Relaxed structures: P63mc CdSe(11-20) on P2/c YTaO4(010)

1 cell of CdSe(11-20) on 2 of YTaO4(010), with [0001] along [101]; the film is strained by +4.1% and −2.3% in the plane and −1.0% along its normal. The learned potential PET-MAD placed the film on the substrate, for up to three pairs of terminations. DFT then relaxed up to 6 Å on each side of the interface, with the rest of the substrate held and the rest of the film rigid, and the same atoms of each slab alone.

The strained slab of P63mc CdSe(11-20) alone (22 Cd and 22 Se atoms), relaxed in r2SCAN+rVV10:
44
Lattice="-4.5068 5.2583 0 -5.7097 -5.2583 0 0 0 35.84" pbc="T T F"
Se -4.996 -3.652 7.086
Se -5.178 0.812 7.077
Cd -6.155 -1.458 7.781
Cd -7.137 2.322 7.784
Cd -9.878 0.23 9.282
Cd -3.802 1.088 9.286
Se -8.19 -1.831 9.387
Se -2.071 -0.941 9.389
Se -4.941 -3.549 11.482
Cd -6.657 -1.527 11.536
Se -5.331 0.79 11.473
Cd -7.031 2.824 11.539
Se -8.216 -1.821 13.636
Se -2.1 -0.899 13.634
Cd -9.902 0.223 13.634
Cd -3.828 1.112 13.635
Se -4.955 -3.528 15.776
Cd -6.683 -1.517 15.777
Se -5.361 0.809 15.778
Cd -7.047 2.852 15.776
Se -8.216 -1.821 17.919
Se -2.1 -0.899 17.918
Cd -9.902 0.223 17.918
Cd -3.828 1.112 17.919
Se -4.955 -3.528 20.06
Cd -6.683 -1.517 20.06
Se -5.361 0.809 20.061
Cd -7.047 2.852 20.06
Se -8.216 -1.821 22.203
Se -2.1 -0.899 22.201
Cd -9.902 0.223 22.202
Cd -3.828 1.112 22.202
Cd -6.656 -1.526 24.301
Cd -7.029 2.823 24.296
Se -4.94 -3.549 24.355
Se -5.329 0.79 24.367
Se -2.07 -0.942 26.448
Se -8.188 -1.83 26.452
Cd -9.876 0.23 26.556
Cd -3.8 1.088 26.553
Cd -6.152 -1.459 28.057
Cd -7.133 2.321 28.054
Se -4.992 -3.653 28.752
Se -5.175 0.811 28.762
